Relaxed structures: Be4Si3CN8

A uniaxial stress strained Be4Si3CN8 along [001]. Positive strain is tensile. Indices refer to the conventional cell of the ordered crystal (C2). On the tetragonal axes of the simpler crystal in which Si and C aren't told apart, [001] is of the type <001>. The atoms and the rest of the lattice relaxed, so that the only stress is the imposed one.

Be4Si3CN8 (C2), relaxed in r2SCAN+D3(BJ):
{"group": "C2", "cell": {"a": 8.713, "b": 6.71, "c": 5.586, "beta": 128.49}, "sites": [["Be", "2a", 0, 0.328, 0], ["Be", "2b", 0, 0.6697, 0.5], ["Be", "4c", 0.1813, 0.998, 0.9307], ["C", "2b", 0, 0.3301, 0.5], ["N", "4c", 0.0024, 0.815, 0.2555], ["N", "4c", 0.0054, 0.2016, 0.2778], ["N", "4c", 0.1739, 0.4789, 0.675], ["N", "4c", 0.1862, 0.5032, 0.1829], ["Si", "2a", 0, 0.675, 0], ["Si", "4c", 0.1758, 0.0018, 0.4326]]}

Be4Si3CN8 (C2), -1.2% uniaxial strain along [001], relaxed in r2SCAN:
{"group": "C2", "cell": {"a": 8.713, "b": 6.75, "c": 5.535, "beta": 128.04}, "sites": [["Be", "2a", 0, 0.1691, 0], ["Be", "2b", 0, 0.8285, 0.5], ["Be", "4c", 0.1814, 0.4974, 0.4311], ["C", "2a", 0, 0.8293, 0], ["N", "4c", 0.0026, 0.3161, 0.7561], ["N", "4c", 0.0057, 0.7012, 0.7774], ["N", "4c", 0.173, 0.9786, 0.1745], ["N", "4c", 0.1853, 0.0039, 0.682], ["Si", "2b", 0, 0.1747, 0.5], ["Si", "4c", 0.1754, 0.5019, 0.9321]]}

Be4Si3CN8 (C2), -1.2% uniaxial strain along [001], relaxed in PBEsol:
{"group": "C2", "cell": {"a": 8.72, "b": 6.744, "c": 5.539, "beta": 128.03}, "sites": [["Be", "2a", 0, 0.1691, 0], ["Be", "2b", 0, 0.8279, 0.5], ["Be", "4c", 0.1807, 0.4985, 0.4311], ["C", "2a", 0, 0.8295, 0], ["N", "4c", 0.002, 0.3164, 0.7563], ["N", "4c", 0.0053, 0.7017, 0.7781], ["N", "4c", 0.1721, 0.9776, 0.174], ["N", "4c", 0.1852, 0.0029, 0.6805], ["Si", "2b", 0, 0.175, 0.5], ["Si", "4c", 0.176, 0.5021, 0.9327]]}

Be4Si3CN8 (C2), -2.4% uniaxial strain along [001], relaxed in r2SCAN:
{"group": "C2", "cell": {"a": 8.687, "b": 6.764, "c": 5.468, "beta": 127.61}, "sites": [["Be", "2a", 0, 0.1686, 0], ["Be", "2b", 0, 0.8289, 0.5], ["Be", "4c", 0.1812, 0.4972, 0.4314], ["C", "2a", 0, 0.8287, 0], ["N", "4c", 0.0026, 0.317, 0.7566], ["N", "4c", 0.0058, 0.7009, 0.7766], ["N", "4c", 0.1723, 0.9784, 0.1742], ["N", "4c", 0.1847, 0.0043, 0.681], ["Si", "2b", 0, 0.1743, 0.5], ["Si", "4c", 0.175, 0.5019, 0.9314]]}

Be4Si3CN8 (C2), -2.4% uniaxial strain along [001], relaxed in PBEsol:
{"group": "C2", "cell": {"a": 8.694, "b": 6.76, "c": 5.471, "beta": 127.6}, "sites": [["Be", "2a", 0, 0.1685, 0], ["Be", "2b", 0, 0.8284, 0.5], ["Be", "4c", 0.1805, 0.4983, 0.4315], ["C", "2a", 0, 0.8289, 0], ["N", "4c", 0.0019, 0.3174, 0.7568], ["N", "4c", 0.0053, 0.7014, 0.7771], ["N", "4c", 0.1714, 0.9773, 0.1736], ["N", "4c", 0.1845, 0.0033, 0.6795], ["Si", "2b", 0, 0.1746, 0.5], ["Si", "4c", 0.1756, 0.5022, 0.932]]}

Be4Si3CN8 (C2), -3.6% uniaxial strain along [001], relaxed in r2SCAN:
{"group": "C2", "cell": {"a": 8.66, "b": 6.779, "c": 5.401, "beta": 127.18}, "sites": [["Be", "2a", 0, 0.1681, 0], ["Be", "2b", 0, 0.8293, 0.5], ["Be", "4c", 0.181, 0.4969, 0.4317], ["C", "2a", 0, 0.8281, 0], ["N", "4c", 0.0025, 0.318, 0.7571], ["N", "4c", 0.0059, 0.7006, 0.7758], ["N", "4c", 0.1716, 0.9781, 0.1739], ["N", "4c", 0.184, 0.0048, 0.68], ["Si", "2b", 0, 0.174, 0.5], ["Si", "4c", 0.1746, 0.502, 0.9307]]}

Be4Si3CN8 (C2), -3.6% uniaxial strain along [001], relaxed in PBEsol:
{"group": "C2", "cell": {"a": 8.669, "b": 6.776, "c": 5.404, "beta": 127.17}, "sites": [["Be", "2a", 0, 0.1679, 0], ["Be", "2b", 0, 0.8289, 0.5], ["Be", "4c", 0.1802, 0.4981, 0.4317], ["C", "2a", 0, 0.8284, 0], ["N", "4c", 0.0017, 0.3183, 0.7572], ["N", "4c", 0.0054, 0.701, 0.7762], ["N", "4c", 0.1706, 0.977, 0.1732], ["N", "4c", 0.1838, 0.0037, 0.6785], ["Si", "2b", 0, 0.1742, 0.5], ["Si", "4c", 0.1751, 0.5022, 0.9312]]}

Be4Si3CN8 (C2), -3.6% uniaxial strain along [001], relaxed in r2SCAN+D3(BJ):
{"group": "C2", "cell": {"a": 8.633, "b": 6.755, "c": 5.385, "beta": 127.21}, "sites": [["Be", "2a", 0, 0.168, 0], ["Be", "2b", 0, 0.8292, 0.5], ["Be", "4c", 0.1807, 0.4973, 0.4316], ["C", "2a", 0, 0.8284, 0], ["N", "4c", 0.0022, 0.3178, 0.757], ["N", "4c", 0.0056, 0.7006, 0.7754], ["N", "4c", 0.1717, 0.9781, 0.1741], ["N", "4c", 0.1842, 0.0044, 0.6799], ["Si", "2b", 0, 0.1738, 0.5], ["Si", "4c", 0.1745, 0.502, 0.9305]]}

Be4Si3CN8 (C2), -3.6% uniaxial strain along [001], other dimensions held, relaxed in r2SCAN:
{"group": "C2", "cell": {"a": 8.62, "b": 6.735, "c": 5.401, "beta": 127.44}, "sites": [["Be", "2a", 0, 0.1683, 0], ["Be", "2b", 0, 0.829, 0.5], ["Be", "4c", 0.1806, 0.4977, 0.4314], ["C", "2a", 0, 0.8288, 0], ["N", "4c", 0.002, 0.3173, 0.7567], ["N", "4c", 0.0053, 0.7008, 0.7753], ["N", "4c", 0.1722, 0.9783, 0.1744], ["N", "4c", 0.1846, 0.0039, 0.6802], ["Si", "2b", 0, 0.1739, 0.5], ["Si", "4c", 0.1746, 0.502, 0.9306]]}

Be4Si3CN8 (C2), -3.6% uniaxial strain along [001], other dimensions held, relaxed in PBEsol:
{"group": "C2", "cell": {"a": 8.626, "b": 6.728, "c": 5.404, "beta": 127.43}, "sites": [["Be", "2a", 0, 0.1681, 0], ["Be", "2b", 0, 0.8285, 0.5], ["Be", "4c", 0.1798, 0.499, 0.4315], ["C", "2a", 0, 0.829, 0], ["N", "4c", 0.0012, 0.3176, 0.7569], ["N", "4c", 0.0048, 0.7013, 0.7758], ["N", "4c", 0.1712, 0.9773, 0.1738], ["N", "4c", 0.1844, 0.0028, 0.6786], ["Si", "2b", 0, 0.1741, 0.5], ["Si", "4c", 0.1751, 0.5022, 0.9312]]}
